Relaxed structures from a DFT study of a regular Si-Si bond near the interface of nitrided SiO2 on Si(001)

They can include metastable forms and reference structures, such as a clean host or a free molecule. Learned potentials proposed many of the starting structures, and made any amorphous part.

A reaction's end (H6N9O79Si169, charge +1), relaxed in r2SCAN:
263
Lattice="12.1738 0 0 0 12.1738 0 0.1774 0.0424 29.7856" pbc="T T T"
O 0.746 5.768 0.126
O 4.864 9.847 0.164
O 7.217 2.592 0.301
Si 10.698 11.718 0.33
Si 1.615 0.288 0.365
Si 4.034 5.382 0.547
Si 8.766 3.047 0.554
O 1.289 3.409 0.638
Si 10.765 7.879 0.594
Si 6.362 10.363 0.605
Si 5.783 1.914 0.663
Si 8.485 6.998 0.731
Si 3.417 9.281 0.719
Si 0.075 6.339 1.552
Si 9.792 1.256 1.73
Si 1.412 2.208 1.744
Si 10.943 9.873 1.807
Si 4.854 3.664 1.899
Si 8.611 4.963 1.881
Si 3.756 7.29 1.869
Si 7.348 8.646 1.906
Si 6.105 0.035 1.997
Si 2.42 10.937 1.965
Si 11.643 1.84 3.096
Si 10.559 5.439 3.085
Si 1.839 6.754 3.118
Si 8.027 0.615 3.213
Si 3.079 2.969 3.247
Si 6.738 4.322 3.193
Si 5.555 7.917 3.24
Si 9.166 9.285 3.245
Si 0.596 10.301 3.243
Si 4.243 11.641 3.296
Si 9.855 7.326 4.442
Si 0.035 0.025 4.526
Si 7.378 2.473 4.529
Si 11.054 3.647 4.517
Si 2.429 4.882 4.481
Si 6.147 6.104 4.596
Si 1.251 8.504 4.582
Si 4.897 9.759 4.566
Si 3.701 1.245 4.684
Si 8.578 11.027 4.658
Si 1.836 0.619 5.948
Si 5.574 1.859 5.945
Si 9.206 3.078 5.885
Si 0.66 4.276 5.907
Si 4.269 5.487 5.877
Si 8.025 6.721 5.864
Si 11.6 7.916 5.915
Si 3.085 9.132 5.923
Si 6.722 10.378 5.936
Si 10.429 11.612 5.956
Si 6.138 0.021 7.302
Si 9.802 1.267 7.281
Si 1.259 2.467 7.286
Si 4.915 3.689 7.271
Si 8.6 4.906 7.257
Si 0.044 6.099 7.273
Si 3.69 7.3 7.273
Si 7.372 8.532 7.251
Si 11.018 9.751 7.281
Si 2.47 10.955 7.281
Si 7.981 0.626 8.631
Si 3.092 3.067 8.638
Si 6.751 4.312 8.616
Si 10.406 5.512 8.643
Si 1.867 6.706 8.643
Si 5.535 7.914 8.613
Si 9.181 9.148 8.631
Si 4.297 11.577 8.635
Si 11.616 1.867 8.65
Si 0.667 10.337 8.652
Si 3.68 1.229 9.982
Si 7.364 2.465 9.955
Si 11.027 3.7 10
Si 2.502 4.898 10.015
Si 6.148 6.121 10.013
Si 9.786 7.333 10.013
Si 1.259 8.514 10.029
Si 4.899 9.735 9.983
Si 8.574 10.968 9.992
Si 12.231 12.185 9.974
Si 5.525 1.851 11.289
Si 9.188 3.09 11.314
Si 6.729 10.345 11.327
Si 10.42 11.566 11.329
Si 1.867 0.602 11.357
Si 0.68 4.282 11.373
Si 4.321 5.541 11.391
Si 7.97 6.719 11.389
Si 11.599 7.931 11.397
Si 3.083 9.125 11.387
Si 9.834 1.257 12.615
Si 6.076 12.183 12.63
Si 1.31 2.44 12.709
Si 4.973 3.674 12.663
Si 8.582 4.868 12.733
Si 12.223 6.094 12.742
Si 7.337 8.55 12.739
Si 2.418 10.94 12.743
Si 3.709 7.353 12.817
Si 10.995 9.777 12.755
Si 7.955 0.662 13.851
Si 11.643 1.809 14.035
Si 3.185 3.053 14.014
Si 4.264 11.556 14.035
Si 6.754 4.258 14.089
Si 10.415 5.426 14.102
Si 1.83 6.728 14.138
Si 9.159 9.173 14.091
Si 5.565 7.97 14.188
Si 0.609 10.35 14.191
Si 7.377 2.37 15.343
Si 8.498 11.118 15.298
Si 3.75 1.226 15.379
Si 2.529 4.84 15.367
Si 9.795 7.283 15.372
Si 12.199 0.055 15.532
Si 11.08 3.591 15.465
Si 6.159 6.04 15.491
Si 4.94 9.868 15.54
Si 1.186 8.515 15.588
Si 5.746 1.272 16.629
Si 9.341 2.535 16.613
Si 0.897 3.872 16.719
Si 4.173 5.815 16.73
Si 7.938 6.95 16.712
Si 6.59 11.202 16.686
Si 10.114 12.109 16.673
Si 1.872 0.921 16.755
Si 3.179 8.879 16.807
Si 11.394 8.054 16.877
H 10.817 9.424 16.927
O 3.701 7.348 17.042
O 7.252 8.465 17.008
O 1.392 2.406 17.298
H 5.591 1.822 18.004
O 0.714 4.887 17.98
O 2.342 12.155 18.02
H 8.855 1.2 18.141
O 8.973 3.321 18.089
O 4.247 5.161 18.23
N 9.949 11.242 18.225
O 0.428 10.481 18.373
N 7.142 10.755 18.373
Si 7.004 9.037 18.514
N 3.004 9.479 18.451
Si 1.967 10.796 18.826
O 8.368 1.105 19.045
Si 8.423 6.653 19.01
O 5.539 8.662 19.019
Si 8.482 11.492 19.083
Si 11.213 7.464 19.236
Si 11.225 10.55 19.21
O 8.101 8.237 19.425
Si 8.404 2.825 19.517
O 7.202 5.729 19.523
Si 0.854 5.222 19.554
Si 4.048 8.717 19.62
Si 3.81 5.579 19.742
N 9.969 6.209 19.674
O 0.447 6.793 19.737
O 6.897 3.209 19.95
O 3.683 7.176 19.971
O 2.351 4.951 20.084
N 10.976 9.015 20.055
O 11.899 4.351 20.323
O 1.957 11.021 20.424
O 11.312 11.72 20.353
Si 6.546 4.701 20.576
O 8.712 11.232 20.645
Si 10.394 4.835 20.725
O 4.956 4.912 20.683
N 9.41 3.328 20.802
O 4.053 9.622 20.968
Si 10.098 11.7 21.425
Si 2.925 10.577 21.648
Si 10.749 9.015 21.798
O 7.343 4.979 21.954
O 9.849 0.934 22.066
O 9.436 8.196 22.245
Si 9.309 2.422 22.333
O 10.484 5.366 22.267
O 3.484 11.947 22.287
O 10.488 10.51 22.408
O 12.055 8.482 22.585
O 2.184 9.704 22.772
O 7.841 2.241 23.018
O 5.847 0.513 23.073
O 10.38 3.033 23.349
Si 7.049 5.645 23.406
O 5.453 5.533 23.473
O 7.445 7.209 23.535
Si 4.308 0.323 23.554
O 0.424 4.455 23.61
Si 10.993 4.512 23.559
Si 0.962 9.108 23.626
Si 8.748 8.165 23.729
Si 6.984 1.229 23.986
O 2.899 5.242 23.997
O 3.856 1.777 24.145
O 8.396 9.653 24.294
O 7.936 0.08 24.549
O 7.798 4.774 24.545
Si 4.37 5.435 24.641
O 1.43 7.907 24.594
O 0.374 10.28 24.554
Si 1.579 4.644 24.718
H 9.671 7.529 24.661
O 4.157 11.398 24.732
O 10.373 5.048 24.941
O 10.296 11.449 25.07
O 6.185 1.959 25.229
Si 8.741 10.998 25.15
Si 4.624 2.461 25.434
O 1.881 3.293 25.541
O 4.664 4.083 25.485
O 4.506 6.794 25.502
Si 8.973 4.636 25.663
Si 11.667 10.918 25.736
O 1.104 5.653 25.864
O 5.357 9.392 25.884
Si 0.895 7.225 25.964
Si 4.354 10.654 26.139
O 9.054 3.131 26.249
O 11.496 7.436 26.22
Si 5.256 7.867 26.463
O 0.359 12.051 26.485
O 2.972 10.005 26.703
O 8.366 10.766 26.7
O 6.734 7.355 26.785
N 3.77 2.043 26.891
O 8.699 5.641 26.873
O 11.254 9.876 26.891
Si 2.286 2.932 27.072
O 1.688 7.786 27.238
O 9.207 8.192 27.237
O 4.852 11.748 27.242
Si 10.805 8.4 27.314
O 10.793 1.477 27.467
Si 8.136 7.012 27.489
Si 9.393 2.257 27.585
O 1.148 2.022 27.729
Si 2.86 8.747 27.733
Si 12.242 0.841 27.76
H 7.262 1.345 27.811
O 4.29 7.964 27.762
N 8.228 1.044 27.852
Si 4.208 0.845 28.044
O 2.338 4.244 28.044
Si 8.441 11.545 28.121
O 9.539 3.308 28.829
O 11.335 8.091 28.794
O 9.864 11.321 28.892
O 2.945 0.413 28.964
O 5.347 1.48 29.003
O 7.294 10.844 29.019
O 7.919 6.812 29.062
H 5.119 5.623 29.172
O 2.555 9.2 29.238
N 0.211 0.104 29.341
Si 2.092 4.699 29.601

A reaction's end (H6N9O79Si169, charge +1), relaxed in r2SCAN:
263
Lattice="12.1738 0 0 0 12.1738 0 0.1774 0.0424 29.7856" pbc="T T T"
O 0.746 5.769 0.129
O 4.862 9.845 0.167
O 7.215 2.592 0.307
Si 10.696 11.72 0.331
Si 1.612 0.287 0.366
Si 4.034 5.381 0.547
Si 8.764 3.048 0.554
O 1.29 3.411 0.641
Si 10.766 7.878 0.595
Si 6.36 10.364 0.606
Si 5.781 1.912 0.663
Si 8.486 6.996 0.729
Si 3.416 9.278 0.719
Si 0.076 6.339 1.554
Si 9.791 1.258 1.731
Si 1.412 2.208 1.743
Si 10.941 9.874 1.807
Si 4.854 3.663 1.899
Si 8.611 4.963 1.883
Si 3.757 7.288 1.871
Si 7.347 8.645 1.903
Si 6.103 0.035 1.999
Si 2.417 10.935 1.964
Si 11.642 1.84 3.096
Si 10.56 5.439 3.086
Si 1.839 6.754 3.119
Si 8.026 0.615 3.212
Si 3.079 2.969 3.247
Si 6.737 4.322 3.193
Si 5.556 7.917 3.239
Si 9.164 9.284 3.244
Si 0.594 10.301 3.242
Si 4.239 11.639 3.295
Si 9.855 7.326 4.441
Si 0.034 0.025 4.525
Si 7.377 2.473 4.528
Si 11.054 3.647 4.517
Si 2.429 4.882 4.481
Si 6.147 6.104 4.596
Si 1.25 8.504 4.582
Si 4.896 9.758 4.566
Si 3.7 1.244 4.683
Si 8.576 11.027 4.657
Si 1.835 0.62 5.947
Si 5.573 1.858 5.943
Si 9.206 3.077 5.883
Si 0.661 4.275 5.907
Si 4.269 5.487 5.876
Si 8.026 6.72 5.863
Si 11.599 7.916 5.914
Si 3.084 9.132 5.923
Si 6.72 10.379 5.935
Si 10.428 11.612 5.955
Si 7.373 8.532 7.247
Si 6.136 0.022 7.303
Si 9.802 1.267 7.28
Si 1.26 2.467 7.288
Si 4.914 3.687 7.269
Si 8.599 4.905 7.255
Si 0.043 6.098 7.27
Si 3.689 7.3 7.272
Si 11.017 9.752 7.28
Si 2.47 10.958 7.279
Si 7.981 0.626 8.63
Si 11.616 1.868 8.649
Si 3.093 3.067 8.641
Si 6.75 4.308 8.611
Si 10.406 5.511 8.64
Si 1.865 6.703 8.642
Si 5.537 7.915 8.609
Si 9.18 9.15 8.629
Si 0.667 10.339 8.649
Si 4.294 11.58 8.636
Si 0.058 0.014 9.973
Si 3.681 1.231 9.989
Si 7.363 2.464 9.954
Si 11.027 3.701 9.999
Si 2.498 4.896 10.018
Si 6.143 6.117 10.004
Si 9.784 7.331 10.007
Si 1.262 8.516 10.022
Si 4.904 9.737 9.978
Si 8.574 10.969 9.992
Si 5.53 1.85 11.295
Si 9.187 3.093 11.313
Si 6.73 10.351 11.328
Si 10.421 11.568 11.327
Si 1.863 0.607 11.363
Si 0.676 4.278 11.379
Si 4.317 5.544 11.388
Si 7.964 6.713 11.375
Si 11.6 7.933 11.384
Si 3.091 9.12 11.377
Si 9.837 1.261 12.615
Si 6.087 12.187 12.646
Si 1.295 2.437 12.729
Si 4.964 3.677 12.658
Si 8.578 4.871 12.728
Si 12.229 6.103 12.733
Si 7.322 8.538 12.721
Si 10.996 9.775 12.745
Si 2.439 10.937 12.726
Si 3.711 7.355 12.819
Si 7.975 0.675 13.867
Si 3.182 3.052 14.016
Si 4.268 11.556 14.041
Si 11.619 1.807 14.063
Si 6.74 4.281 14.082
Si 10.415 5.449 14.083
Si 1.834 6.724 14.137
Si 9.149 9.15 14.058
Si 5.563 7.979 14.194
Si 0.636 10.323 14.157
Si 7.326 2.383 15.338
Si 8.443 11.07 15.273
Si 3.744 1.226 15.381
Si 2.537 4.839 15.367
Si 9.786 7.288 15.374
Si 11.081 3.635 15.464
Si 6.161 6.057 15.502
Si 12.239 12.187 15.504
Si 1.195 8.51 15.588
Si 4.942 9.877 15.555
Si 9.236 2.783 16.611
Si 10.211 11.723 16.622
Si 5.725 1.281 16.65
Si 0.903 3.88 16.72
Si 4.175 5.816 16.739
Si 7.933 6.977 16.73
Si 6.579 11.221 16.717
Si 1.871 0.913 16.761
H 9.766 1.248 16.814
Si 3.184 8.883 16.817
H 10.841 9.458 16.84
Si 11.395 8.064 16.87
O 3.706 7.351 17.041
O 7.272 8.503 17.018
O 1.362 2.395 17.281
H 5.569 1.854 18.013
O 0.739 4.895 17.976
O 2.325 12.149 18.027
O 8.948 3.377 18.117
O 4.234 5.157 18.233
N 9.973 11.237 18.253
O 0.42 10.457 18.401
N 7.186 10.811 18.362
Si 7.048 9.099 18.529
N 3.013 9.484 18.455
Si 1.962 10.786 18.838
Si 8.411 6.676 19.028
O 5.57 8.729 19.023
Si 8.484 11.672 19.084
O 8.285 1.126 19.17
Si 11.195 7.468 19.254
Si 11.227 10.547 19.264
O 8.132 8.271 19.426
Si 8.378 2.723 19.511
O 7.162 5.799 19.541
Si 0.851 5.229 19.556
Si 4.079 8.737 19.623
N 9.958 6.208 19.67
O 0.438 6.799 19.723
Si 3.817 5.588 19.751
O 6.893 3.251 19.923
O 3.723 7.192 19.958
O 2.348 4.981 20.096
N 10.976 9.006 20.084
O 11.887 4.348 20.296
O 1.96 11.02 20.432
O 11.328 11.714 20.396
Si 6.55 4.714 20.567
O 8.746 11.202 20.612
Si 10.371 4.804 20.708
O 4.954 4.918 20.691
N 9.399 3.303 20.789
O 4.059 9.631 20.977
Si 10.08 11.688 21.44
Si 2.924 10.576 21.658
Si 10.733 9.005 21.825
O 7.348 4.992 21.949
O 9.834 0.914 22.101
O 10.486 5.352 22.246
Si 9.301 2.412 22.319
O 9.426 8.176 22.267
O 3.474 11.949 22.298
O 10.468 10.497 22.43
O 12.043 8.474 22.609
O 2.178 9.697 22.772
O 7.832 2.245 23.018
O 5.843 0.507 23.082
O 10.367 3.027 23.344
Si 7.041 5.644 23.401
Si 10.987 4.502 23.543
O 5.445 5.516 23.47
O 7.417 7.213 23.547
Si 4.304 0.323 23.562
O 0.42 4.443 23.604
Si 0.959 9.106 23.635
Si 8.726 8.161 23.744
Si 6.982 1.232 23.985
O 2.892 5.242 24.003
O 3.852 1.778 24.15
O 8.382 9.653 24.302
O 7.792 4.778 24.545
O 7.934 0.085 24.557
Si 4.365 5.43 24.641
O 1.436 7.909 24.604
O 0.378 10.282 24.563
Si 1.569 4.639 24.715
H 9.638 7.524 24.686
O 4.146 11.397 24.739
O 10.371 5.052 24.924
O 10.292 11.442 25.078
O 6.183 1.96 25.233
Si 8.734 10.999 25.152
Si 4.624 2.461 25.437
O 1.874 3.29 25.544
O 4.655 4.082 25.493
O 4.511 6.792 25.499
Si 8.974 4.641 25.652
Si 11.666 10.919 25.741
O 1.087 5.647 25.86
O 5.354 9.39 25.886
Si 0.891 7.22 25.967
Si 4.349 10.65 26.143
O 9.056 3.139 26.249
O 11.493 7.443 26.222
Si 5.258 7.864 26.462
O 0.356 12.058 26.487
O 2.967 9.997 26.709
O 8.36 10.768 26.704
O 6.736 7.358 26.791
N 3.768 2.042 26.895
O 8.71 5.65 26.864
O 11.261 9.882 26.904
Si 2.284 2.932 27.073
O 1.689 7.769 27.244
O 4.846 11.743 27.248
O 9.209 8.2 27.252
Si 10.807 8.404 27.32
O 10.793 1.485 27.476
Si 8.141 7.013 27.488
Si 9.391 2.265 27.583
O 1.149 2.025 27.738
Si 2.859 8.736 27.734
Si 12.241 0.846 27.762
N 8.227 1.05 27.85
H 7.261 1.348 27.783
O 4.291 7.957 27.763
Si 4.205 0.844 28.045
O 2.337 4.247 28.045
Si 8.438 11.551 28.121
O 9.534 3.313 28.831
O 11.341 8.09 28.798
O 9.858 11.327 28.895
O 2.944 0.41 28.969
O 5.343 1.478 29.006
O 7.291 10.852 29.023
O 7.924 6.802 29.062
H 5.123 5.619 29.175
O 2.554 9.191 29.241
N 0.209 0.105 29.344
Si 2.091 4.7 29.6

A reaction's end (H6N9O79Si169, charge +1), relaxed in r2SCAN:
263
Lattice="12.1738 0 0 0 12.1738 0 0.1774 0.0424 29.7856" pbc="T T T"
O 0.747 5.767 0.127
O 4.86 9.846 0.165
O 7.217 2.592 0.301
Si 10.697 11.716 0.332
Si 1.611 0.285 0.367
Si 4.035 5.382 0.546
Si 8.766 3.046 0.552
O 1.291 3.407 0.636
Si 10.767 7.876 0.593
Si 6.358 10.362 0.608
Si 5.784 1.912 0.664
Si 8.487 6.994 0.726
Si 3.415 9.276 0.721
Si 0.076 6.338 1.553
Si 9.793 1.257 1.73
Si 1.411 2.208 1.744
Si 10.944 9.872 1.806
Si 4.855 3.664 1.897
Si 8.613 4.962 1.881
Si 3.758 7.288 1.871
Si 7.348 8.643 1.901
Si 6.105 0.035 1.999
Si 2.418 10.934 1.964
Si 11.642 1.843 3.096
Si 10.56 5.441 3.086
Si 1.839 6.756 3.118
Si 8.028 0.617 3.213
Si 3.079 2.971 3.245
Si 6.738 4.324 3.191
Si 5.557 7.919 3.239
Si 9.165 9.285 3.241
Si 0.594 10.303 3.243
Si 4.241 11.643 3.294
Si 9.856 7.328 4.439
Si 0.035 0.028 4.524
Si 7.379 2.477 4.527
Si 11.054 3.65 4.517
Si 2.43 4.885 4.479
Si 6.149 6.106 4.594
Si 1.252 8.507 4.581
Si 4.899 9.762 4.563
Si 3.701 1.248 4.682
Si 8.579 11.029 4.655
Si 1.836 0.625 5.947
Si 5.574 1.864 5.942
Si 9.206 3.083 5.884
Si 0.662 4.281 5.906
Si 4.269 5.491 5.874
Si 8.026 6.725 5.862
Si 11.601 7.921 5.912
Si 3.087 9.138 5.92
Si 6.723 10.383 5.934
Si 10.429 11.617 5.954
Si 7.375 8.538 7.247
Si 6.141 0.028 7.3
Si 9.804 1.273 7.28
Si 1.261 2.474 7.286
Si 4.915 3.695 7.268
Si 8.6 4.913 7.256
Si 0.045 6.105 7.269
Si 3.693 7.307 7.267
Si 11.02 9.757 7.278
Si 2.472 10.962 7.278
Si 7.983 0.636 8.63
Si 11.618 1.877 8.649
Si 3.093 3.076 8.638
Si 6.749 4.321 8.614
Si 10.407 5.52 8.639
Si 1.87 6.715 8.636
Si 5.537 7.92 8.608
Si 9.182 9.156 8.627
Si 0.669 10.345 8.648
Si 4.299 11.585 8.632
Si 0.062 0.021 9.969
Si 3.685 1.237 9.979
Si 7.366 2.478 9.953
Si 11.03 3.713 9.997
Si 2.505 4.912 10.011
Si 6.146 6.13 10.012
Si 9.787 7.341 10.008
Si 1.262 8.522 10.023
Si 4.902 9.741 9.976
Si 8.577 10.976 9.987
Si 5.528 1.862 11.287
Si 9.19 3.108 11.312
Si 6.731 10.353 11.32
Si 10.423 11.579 11.321
Si 1.871 0.614 11.353
Si 0.683 4.303 11.368
Si 4.319 5.554 11.395
Si 7.971 6.727 11.383
Si 11.601 7.938 11.389
Si 3.087 9.133 11.381
Si 6.083 0.017 12.623
Si 9.84 1.273 12.604
Si 1.319 2.461 12.695
Si 4.978 3.686 12.661
Si 8.588 4.886 12.737
Si 12.222 6.109 12.745
Si 7.334 8.556 12.729
Si 11.001 9.786 12.741
Si 2.429 10.948 12.734
Si 3.702 7.369 12.825
Si 7.963 0.675 13.841
Si 11.65 1.847 14.013
Si 3.188 3.071 14.011
Si 4.271 11.567 14.031
Si 6.76 4.266 14.088
Si 10.42 5.442 14.114
Si 9.164 9.175 14.07
Si 1.818 6.749 14.152
Si 5.566 7.981 14.186
Si 0.615 10.36 14.174
Si 7.383 2.377 15.338
Si 8.504 11.108 15.276
Si 3.754 1.239 15.373
Si 2.52 4.853 15.367
Si 9.782 7.304 15.377
Si 12.209 0.074 15.481
Si 11.049 3.595 15.474
Si 6.152 6.047 15.486
Si 4.956 9.884 15.538
Si 1.172 8.548 15.611
Si 10.094 0.08 16.537
Si 5.751 1.289 16.622
Si 9.339 2.468 16.626
Si 1.866 0.935 16.732
Si 0.879 3.88 16.707
Si 4.167 5.825 16.73
Si 7.922 6.958 16.712
Si 6.617 11.229 16.668
Si 3.194 8.899 16.807
Si 11.356 8.095 16.904
O 3.714 7.368 17.036
O 7.238 8.476 17.01
H 10.737 9.459 17.067
O 1.374 2.411 17.286
H 5.592 1.836 17.996
O 0.721 4.896 17.972
O 2.318 12.165 18.002
O 9.026 3.191 18.108
O 4.233 5.173 18.229
N 7.262 10.789 18.32
N 10.057 11.616 18.318
O 0.441 10.462 18.402
Si 7.066 9.086 18.513
N 3.041 9.506 18.45
H 10.495 0.268 18.745
Si 1.993 10.808 18.825
Si 8.413 6.674 19.011
O 5.599 8.762 19.063
Si 8.403 11.713 19.147
Si 11.187 7.422 19.239
O 8.141 1.12 19.339
Si 11.275 10.488 19.282
O 8.181 8.282 19.391
Si 8.36 2.733 19.517
Si 0.844 5.21 19.552
O 7.123 5.884 19.561
Si 4.092 8.753 19.625
Si 3.809 5.603 19.742
N 9.946 6.179 19.671
O 0.425 6.778 19.744
O 6.892 3.332 19.869
O 3.719 7.209 19.944
O 2.345 4.983 20.089
N 10.962 8.978 20.076
O 11.883 4.322 20.294
O 1.974 11.044 20.419
O 11.348 11.65 20.43
Si 6.535 4.765 20.559
O 8.769 11.135 20.609
Si 10.369 4.783 20.713
O 4.94 4.945 20.698
N 9.388 3.291 20.798
O 4.057 9.639 20.984
Si 10.08 11.642 21.467
Si 2.92 10.586 21.656
Si 10.727 8.966 21.832
O 7.346 4.999 21.942
O 9.829 0.888 22.073
Si 9.301 2.392 22.318
O 10.49 5.33 22.25
O 9.417 8.145 22.269
O 3.464 11.955 22.306
O 10.461 10.455 22.453
O 12.047 8.447 22.598
O 2.157 9.704 22.756
O 7.837 2.222 23.021
O 5.838 0.5 23.085
O 10.381 2.995 23.336
Si 7.041 5.631 23.403
Si 10.993 4.474 23.543
O 5.447 5.497 23.473
Si 4.299 0.322 23.569
O 0.426 4.42 23.601
O 7.409 7.202 23.561
Si 0.956 9.095 23.63
Si 8.722 8.141 23.754
Si 6.979 1.218 23.991
O 2.895 5.231 24.004
O 3.853 1.777 24.157
O 8.389 9.636 24.306
O 7.8 4.76 24.535
O 7.925 0.062 24.555
Si 4.367 5.422 24.644
O 1.443 7.904 24.598
O 0.361 10.266 24.555
Si 1.572 4.627 24.715
H 9.641 7.501 24.688
O 4.142 11.392 24.742
O 10.377 5.022 24.924
O 10.288 11.439 25.076
O 6.184 1.953 25.236
Si 8.733 10.985 25.159
Si 4.625 2.457 25.445
O 1.878 3.282 25.546
O 4.659 4.079 25.503
O 4.513 6.789 25.493
Si 8.976 4.624 25.651
Si 11.662 10.912 25.74
O 1.083 5.641 25.851
O 5.355 9.386 25.886
Si 0.896 7.214 25.961
Si 4.349 10.644 26.146
O 9.051 3.123 26.248
O 11.498 7.443 26.212
Si 5.26 7.859 26.46
O 0.357 12.049 26.482
O 2.968 9.99 26.709
O 8.362 10.756 26.709
O 6.738 7.35 26.785
N 3.769 2.037 26.9
O 8.709 5.639 26.855
O 11.255 9.877 26.903
Si 2.285 2.926 27.077
O 1.695 7.759 27.238
O 9.211 8.187 27.242
O 4.846 11.738 27.249
Si 10.808 8.397 27.317
O 10.792 1.472 27.468
Si 8.142 7.002 27.484
Si 9.392 2.253 27.584
O 1.147 2.017 27.735
Si 2.862 8.728 27.735
Si 12.241 0.836 27.76
H 7.261 1.342 27.807
O 4.294 7.951 27.761
N 8.227 1.04 27.853
Si 4.207 0.838 28.049
O 2.336 4.243 28.044
Si 8.438 11.542 28.126
O 9.539 3.305 28.827
O 11.342 8.081 28.793
O 9.859 11.318 28.897
O 2.943 0.408 28.97
O 5.348 1.472 29.006
O 7.288 10.845 29.023
O 7.927 6.794 29.057
H 5.122 5.625 29.173
O 2.555 9.183 29.24
N 0.209 0.1 29.341
Si 2.093 4.699 29.6
